Relaxed surfaces of Sm2Ge2O7 (Fd-3m)

Miller indices refer to the conventional cell with roughly a = 10.1 Å. A slab's termination, or an adsorbate's site, needn't be the most stable one. Unless it was free, the lattice is the bulk crystal's, which may come from another functional.

A (331) slab (20 Ge, 70 O and 20 Sm atoms), relaxed in r2SCAN with the first 43 atoms held:
110
Lattice="7.1166 0 0 3.5583 15.5103 0 0 0 27.4746" pbc="T T F"
Ge 3.558 5.714 11.6
Ge 7.117 5.714 11.6
Sm 5.337 13.469 11.6
Ge 8.896 13.469 11.6
O 5.337 4.988 11.771
O 3.196 12.328 12.241
O 7.479 12.328 12.241
O 1.779 2.539 12.348
O 5.337 2.041 12.465
O 3.92 7.264 12.69
O 6.754 7.264 12.69
Sm 3.558 0.816 12.754
Sm 7.117 0.816 12.754
Ge 5.337 8.571 12.754
Sm 8.896 8.571 12.754
O 3.92 9.879 12.818
O 6.754 9.879 12.818
O 5.337 15.102 13.043
O 8.896 14.604 13.16
O 3.196 4.815 13.267
O 7.479 4.815 13.267
O 5.337 12.155 13.737
Ge 1.779 3.673 13.908
Sm 5.337 3.673 13.908
Ge 3.558 11.429 13.908
Ge 7.117 11.429 13.908
O 8.896 10.703 14.08
O 3.196 2.532 14.55
O 7.479 2.532 14.55
O 5.337 8.254 14.657
O 1.779 7.755 14.774
O 3.196 12.978 14.999
O 7.479 12.978 14.999
O 3.92 0.083 15.127
O 6.754 0.083 15.127
Sm 3.558 6.531 15.063
Sm 7.117 6.531 15.063
Sm 5.337 14.286 15.063
Ge 8.896 14.286 15.063
O 5.337 5.306 15.352
O 1.779 4.808 15.469
O 3.92 10.529 15.576
O 6.754 10.529 15.576
O 1.779 6.216 7.63
O 5.337 6.605 7.88
Sm 3.575 5.076 8.235
Sm 7.1 5.076 8.235
O 5.337 3.67 8.281
O 1.779 3.376 8.611
O 3.853 8.928 8.806
O 6.822 8.928 8.806
O 5.337 0.399 8.952
Sm 8.896 7.837 9.161
Ge 5.337 7.879 9.228
O 5.337 15.062 9.179
Ge 3.558 0.11 9.533
Ge 7.117 0.11 9.533
O 3.881 6.58 9.993
O 6.794 6.58 9.993
O 5.337 11.984 10.027
O 8.896 12.415 10.104
Sm 5.337 3.012 10.334
O 3.258 1.636 10.359
O 7.417 1.636 10.359
Ge 1.779 3.054 10.368
Sm 3.594 10.67 10.374
Sm 7.08 10.67 10.374
O 3.242 4.167 10.58
O 7.433 4.167 10.58
O 8.896 9.434 10.746
O 5.337 8.908 10.915
O 7.415 14.65 10.993
O 10.376 14.65 10.993
O 1.779 6.409 11.49
O 5.337 2.42 16.029
Ge 5.337 9.468 16.084
Sm 8.896 9.57 16.112
Ge 3.581 1.646 16.214
Ge 7.094 1.646 16.214
O 1.779 0.956 16.416
O 3.877 8.246 16.773
O 6.798 8.246 16.773
O 8.896 13.875 16.923
Ge 1.779 4.41 17.194
O 3.185 3.25 17.298
O 7.49 3.25 17.298
O 5.337 13.615 17.273
Sm 5.337 4.357 17.468
O 3.163 5.703 17.618
O 7.512 5.703 17.618
O 5.337 10.451 17.699
O 3.971 0.794 17.809
O 6.703 0.794 17.809
Sm 3.557 12.342 17.818
Sm 7.118 12.342 17.818
O 8.896 10.911 17.919
Ge 3.653 7.369 18.32
Ge 7.022 7.369 18.32
Ge 8.896 15.068 18.293
O 5.337 6.524 18.474
O 8.896 7.888 18.518
Sm 5.337 15.41 18.507
O 7.465 14.217 19.124
O 10.327 14.217 19.124
Ge 5.337 9.996 19.462
O 3.956 8.589 19.611
O 6.719 8.589 19.611
Sm 8.896 9.832 19.809
O 3.9 11.063 19.835
O 6.775 11.063 19.835

A (411) slab (36 Ge, 126 O and 36 Sm atoms), relaxed in r2SCAN:
198
Lattice="7.1166 0 0 0 30.1932 0 0 0 26.1349" pbc="T T F"
O 5.463 1.921 7.522
O 6.062 21.426 7.563
O 6.886 17.503 7.85
O 4.938 24.189 7.865
O 0.573 24.663 7.94
Sm 3.005 13.314 8.002
O 5.784 26.824 8.133
O 2.256 16.533 8.233
O 0.287 10.7 8.327
O 3.117 11.074 8.287
Sm 5.324 6.956 8.366
Sm 1.11 22.347 8.378
Ge 1.78 7.529 8.48
O 4.018 18.739 8.497
Ge 5.049 22.526 8.457
O 0.441 4.061 8.637
O 3.178 4.345 8.566
O 5.048 13.082 8.583
O 2.947 27.432 8.646
Ge 6.165 25.171 8.668
Sm 3.774 2.239 8.796
Sm 6.263 19.398 8.856
O 3.453 22.005 8.85
Sm 6.999 1.79 9.001
Ge 0.623 16.617 9.029
O 1.153 20.321 8.996
Ge 4.607 27.757 9.028
Ge 3.637 17.152 9.127
O 4.356 29.512 9.224
O 0.309 6.744 9.339
O 3.253 6.81 9.411
Sm 5.368 11.021 9.351
Ge 1.7 10.844 9.488
Sm 1.963 25.601 9.507
O 5.356 5.235 9.624
O 1.601 12.702 9.598
O 0.387 14.99 9.635
O 5.313 8.668 9.697
O 1.782 8.909 9.7
O 5.144 16.476 9.691
O 6.318 22.688 9.739
O 6.974 29.647 9.682
O 2 1.29 9.774
O 3.13 14.699 9.789
Ge 0.044 4.929 10.187
Ge 3.513 5.027 10.222
Sm 3.004 20.044 10.182
Sm 2.025 29.263 10.212
O 3.812 24.743 10.347
O 6.712 25.225 10.398
Sm 5.373 14.274 10.47
O 5.285 1.279 10.595
O 0.405 17.614 10.559
O 1.571 23.455 10.556
O 5.15 27.602 10.739
Ge 1.708 14.134 10.807
O 3.061 17.682 10.754
Ge 5.461 29.641 10.803
O 3.907 3.336 10.93
O 1.777 4.834 10.904
O 0.287 10.737 10.852
O 3.11 10.748 10.863
O 6.777 3.26 10.953
O 5.231 19.734 10.991
O 1.731 27.187 11.112
Sm 7.059 8.427 11.255
Sm 3.576 8.464 11.254
Ge 6.958 23.412 11.353
Ge 3.369 23.462 11.483
O 5.256 11.942 11.648
O 6.76 5.944 11.774
O 3.905 5.978 11.792
O 0.269 13.474 11.776
Sm 5.339 17.652 11.849
Sm 1.792 2.369 11.864
O 3.069 13.406 11.93
O 3.114 21.718 11.929
O 3.86 29.471 11.911
Ge 5.32 2.572 11.967
Ge 1.649 17.559 12.004
O 1.752 19.455 12.013
O 1.661 15.615 12.074
O 0.186 21.768 12.092
O 5.198 23.242 12.118
O 6.575 29.289 12.187
Ge 7.048 11.708 12.416
O 5.276 15.473 12.443
Sm 7 26.956 12.36
O 1.758 8.033 12.468
Ge 3.491 11.678 12.473
Sm 3.463 27.01 12.553
O 1.701 0.302 12.942
O 5.334 7.781 12.893
O 0.233 24.49 12.872
O 3.038 24.544 12.881
O 3.91 1.8 12.979
O 6.682 1.766 12.983
Sm 1.762 5.871 13.067
Ge 5.341 5.871 13.067
Ge 1.541 20.967 13.067
Sm 5.313 20.967 13.067
O 5.334 3.961 13.242
O 3.91 9.942 13.155
O 6.682 9.976 13.151
O 1.701 11.44 13.193
O 0.233 17.445 13.263
O 3.038 17.391 13.253
Sm 3.463 14.925 13.582
Ge 7.048 0.034 13.719
Ge 3.491 0.063 13.662
O 1.758 3.709 13.667
O 5.276 26.462 13.692
Sm 7 14.979 13.775
O 6.575 12.646 13.947
O 5.198 18.693 14.017
O 0.186 20.167 14.043
O 1.752 22.48 14.122
Ge 1.649 24.376 14.131
O 1.661 26.32 14.061
Ge 5.32 9.17 14.167
O 3.86 12.464 14.224
O 3.114 20.217 14.206
O 3.069 28.529 14.205
O 3.905 5.764 14.343
Sm 1.792 9.372 14.271
Sm 5.339 24.283 14.286
O 6.76 5.798 14.361
O 0.269 28.461 14.359
O 5.256 29.993 14.487
Ge 3.369 18.473 14.652
Ge 6.958 18.523 14.782
Sm 3.576 3.277 14.881
Sm 7.059 3.314 14.879
O 1.731 14.748 15.023
O 5.231 22.201 15.144
O 1.777 6.908 15.231
O 3.907 8.406 15.205
O 6.777 8.482 15.182
O 0.287 1.005 15.283
O 3.11 0.994 15.272
Ge 5.461 12.294 15.332
Ge 1.708 27.801 15.328
O 5.15 14.333 15.396
O 3.061 24.253 15.38
O 5.285 10.463 15.54
O 1.571 18.48 15.579
O 0.405 24.321 15.575
O 6.712 16.71 15.737
Sm 5.373 27.66 15.665
O 3.812 17.192 15.788
Ge 3.513 6.714 15.913
Ge 0.044 6.813 15.948
Sm 2.025 12.672 15.923
Sm 3.004 21.891 15.953
O 3.13 27.236 16.346
O 1.782 2.833 16.435
O 5.313 3.074 16.438
O 2 10.452 16.361
O 6.318 19.247 16.396
O 5.144 25.459 16.444
O 5.356 6.506 16.511
O 6.974 12.288 16.453
O 0.387 26.945 16.5
O 1.601 29.233 16.537
Ge 1.7 0.898 16.647
Sm 1.963 16.334 16.628
O 3.253 4.932 16.724
Sm 5.368 0.721 16.784
O 0.309 4.997 16.796
O 4.356 12.423 16.911
Ge 3.637 24.783 17.008
Sm 6.999 9.951 17.134
Ge 4.607 14.178 17.107
O 1.153 21.614 17.139
Ge 0.623 25.318 17.106
Sm 3.774 9.503 17.339
O 3.453 19.93 17.285
Sm 6.263 22.537 17.279
O 0.441 7.681 17.498
O 2.947 14.503 17.489
Ge 6.165 16.764 17.467
O 3.178 7.397 17.569
O 4.018 23.196 17.638
O 5.048 28.853 17.552
Ge 1.78 4.213 17.655
Ge 5.049 19.409 17.678
O 3.117 0.668 17.848
O 0.287 1.042 17.808
Sm 5.324 4.786 17.769
Sm 1.11 19.588 17.757
O 2.256 25.402 17.902
O 5.784 15.111 18.002
Sm 3.005 28.621 18.133
O 0.573 17.272 18.195
O 4.938 17.746 18.269
O 6.886 24.432 18.285
O 5.463 9.821 18.613
O 6.062 20.509 18.572

A (331) slab (20 Ge, 70 O and 20 Sm atoms), relaxed in r2SCAN with the first 44 atoms held:
110
Lattice="7.1166 0 0 3.5583 15.5103 0 0 0 26.8974" pbc="T T F"
O 1.779 6.44 11.428
Ge 3.558 5.714 11.6
Ge 7.117 5.714 11.6
Sm 5.337 13.469 11.6
Ge 8.896 13.469 11.6
O 5.337 4.988 11.771
O 3.196 12.328 12.241
O 7.479 12.328 12.241
O 1.779 2.539 12.348
O 5.337 2.041 12.465
O 3.92 7.264 12.69
O 6.754 7.264 12.69
Sm 3.558 0.816 12.754
Sm 7.117 0.816 12.754
Ge 5.337 8.571 12.754
Sm 8.896 8.571 12.754
O 3.92 9.879 12.818
O 6.754 9.879 12.818
O 5.337 15.102 13.043
O 8.896 14.604 13.16
O 3.196 4.815 13.267
O 7.479 4.815 13.267
O 5.337 12.155 13.737
Ge 1.779 3.673 13.908
Sm 5.337 3.673 13.908
Ge 3.558 11.429 13.908
Ge 7.117 11.429 13.908
O 8.896 10.703 14.08
O 3.196 2.532 14.55
O 7.479 2.532 14.55
O 5.337 8.254 14.657
O 1.779 7.755 14.774
O 3.196 12.978 14.999
O 7.479 12.978 14.999
O 3.92 0.083 15.127
O 6.754 0.083 15.127
Sm 3.558 6.531 15.063
Sm 7.117 6.531 15.063
Sm 5.337 14.286 15.063
Ge 8.896 14.286 15.063
O 5.337 5.306 15.352
O 1.779 4.808 15.469
O 3.92 10.529 15.576
O 6.754 10.529 15.576
O 1.779 6.149 7.631
O 5.337 6.505 7.871
O 3.222 11.803 7.98
O 7.453 11.803 7.98
Sm 5.337 13.003 7.972
O 5.337 3.624 8.231
O 7.489 14.268 8.19
O 10.303 14.268 8.19
Sm 3.555 4.96 8.253
Sm 7.12 4.96 8.253
Ge 8.896 12.852 8.31
O 1.779 3.334 8.587
O 3.877 8.808 8.76
O 6.798 8.808 8.76
Sm 1.779 7.745 9.151
Ge 5.337 7.752 9.239
O 5.337 0.724 9.363
O 5.337 14.911 9.391
Ge 7.211 15.489 9.48
Ge 10.581 15.489 9.48
O 5.337 12.024 9.907
O 3.899 6.555 9.982
O 6.776 6.555 9.982
O 8.896 12.448 10.085
Sm 3.592 10.585 10.156
Sm 7.083 10.585 10.156
O 0.377 1.547 10.338
O 3.181 1.547 10.338
Sm 5.337 2.87 10.289
Ge 1.779 2.922 10.357
O 3.23 4.139 10.566
O 7.445 4.139 10.566
O 8.896 9.447 10.691
O 5.337 8.907 10.88
O 7.452 14.602 11.048
O 10.34 14.602 11.048
O 5.337 2.409 16.057
Ge 3.572 1.592 16.216
Ge 7.103 1.592 16.216
Ge 5.337 9.56 16.205
Sm 8.896 9.578 16.168
O 1.779 0.933 16.419
O 3.824 8.241 16.885
O 6.851 8.241 16.885
O 8.896 13.894 16.862
Ge 1.779 4.312 17.154
O 5.337 13.641 17.204
O 3.184 3.192 17.304
O 7.491 3.192 17.304
Sm 5.337 4.249 17.424
Sm 3.549 12.275 17.505
Sm 7.126 12.275 17.505
O 3.206 5.625 17.558
O 7.469 5.625 17.558
O 5.337 10.639 17.707
O 3.974 0.751 17.82
O 6.701 0.751 17.82
O 8.896 11.009 17.812
Ge 3.53 7.236 18.328
Ge 7.145 7.236 18.328
Ge 8.896 14.984 18.301
Sm 5.337 15.331 18.517
O 5.337 6.783 18.841
O 1.779 7.68 18.847
O 7.445 14.101 19.054
O 10.347 14.101 19.054

A (110) slab (12 Ge, 42 O and 12 Sm atoms), relaxed in r2SCAN with the first 22 atoms held:
66
Lattice="7.1166 0 0 0 10.0644 0 0 0 24.7179" pbc="T T F"
Sm 0 0 11.288
Sm 3.558 0 11.288
O 5.337 1.258 11.288
O 1.779 1.77 11.288
O 5.337 4.286 11.288
Ge 0 5.032 11.288
Ge 3.558 5.032 11.288
O 1.779 5.778 11.288
O 5.337 8.294 11.288
O 1.779 8.806 11.288
O 0.362 3.774 12.705
O 3.196 3.774 12.705
O 3.92 6.29 12.705
O 6.754 6.29 12.705
Ge 1.779 2.516 13.067
Sm 5.337 2.516 13.067
Sm 1.779 7.548 13.067
Ge 5.337 7.548 13.067
O 0.362 1.258 13.43
O 3.196 1.258 13.43
O 3.92 8.806 13.43
O 6.754 8.806 13.43
O 5.337 0.42 7.488
O 1.779 9.645 7.488
O 5.337 3.721 7.557
O 1.779 6.343 7.557
O 1.779 3.376 7.832
Sm 0 5.032 7.809
Sm 3.558 5.032 7.809
O 5.337 6.688 7.832
Ge 0 0 7.99
Ge 3.558 0 7.99
O 0.292 1.321 9.15
O 3.266 1.321 9.15
O 3.851 8.744 9.15
O 6.824 8.744 9.15
Sm 5.337 2.643 9.475
Ge 1.779 2.661 9.509
Sm 1.779 7.421 9.475
Ge 5.337 7.404 9.509
O 0.326 3.8 9.886
O 3.232 3.8 9.886
O 3.884 6.264 9.886
O 6.791 6.264 9.886
O 5.337 0.773 14.825
O 1.779 3.327 14.762
O 5.337 6.737 14.762
O 1.779 9.291 14.825
Ge 0 0 14.853
Ge 3.558 0 14.853
O 5.337 3.646 15.041
O 1.779 6.418 15.041
Sm 0 5.032 15.216
Sm 3.558 5.032 15.216
O 0.418 1.21 16.205
O 3.14 1.21 16.205
O 3.976 8.854 16.205
O 6.698 8.854 16.205
Ge 1.779 2.507 16.386
Ge 5.337 7.558 16.386
Sm 5.337 2.221 16.679
Sm 1.779 7.843 16.679
O 0.352 3.515 16.987
O 3.206 3.515 16.987
O 3.91 6.55 16.987
O 6.765 6.55 16.987

A (111) slab (8 Ge, 28 O and 8 Sm atoms), relaxed in r2SCAN with the first 18 atoms held:
44
Lattice="7.1166 0 0 -3.5583 6.1632 0 0 0 25.6287" pbc="T T F"
Sm 1.779 1.027 11.066
Ge 5.337 1.027 11.066
Sm 0 4.109 11.066
Sm 3.558 4.109 11.066
O 1.779 3.082 11.792
O 3.92 0.209 12.088
O 6.754 0.209 12.088
O 5.337 2.663 12.088
O 1.779 0.609 13.541
O -0.362 4.318 13.541
O 3.92 4.318 13.541
Ge 0 0 13.971
Ge 3.558 0 13.971
Ge -1.779 3.082 13.971
Sm 1.779 3.082 13.971
O -0.362 1.845 14.402
O 3.92 1.845 14.402
O 1.779 5.554 14.402
O 3.93 0.215 7.682
O 6.744 0.215 7.682
O 5.337 2.652 7.682
Sm -1.779 5.136 7.863
Ge -0.081 2.008 8.225
Ge 3.639 2.008 8.225
Ge 1.779 5.229 8.225
O 1.779 1.46 8.278
O 0.375 3.892 8.278
O 3.183 3.892 8.278
O -0.349 1.853 10.025
O 3.907 1.853 10.025
O -1.779 5.136 10.021
O 1.779 5.539 10.025
O -1.779 3.487 15.761
O -3.207 5.961 15.761
O -0.351 5.961 15.761
O 1.779 3.082 16.109
Ge -1.779 5.136 16.902
Sm -0.029 2.038 16.956
Sm 3.587 2.038 16.956
Sm 1.779 5.169 16.956
O 1.779 0.665 17.71
O -0.313 4.29 17.71
O 3.872 4.29 17.71
O 5.337 1.027 17.786
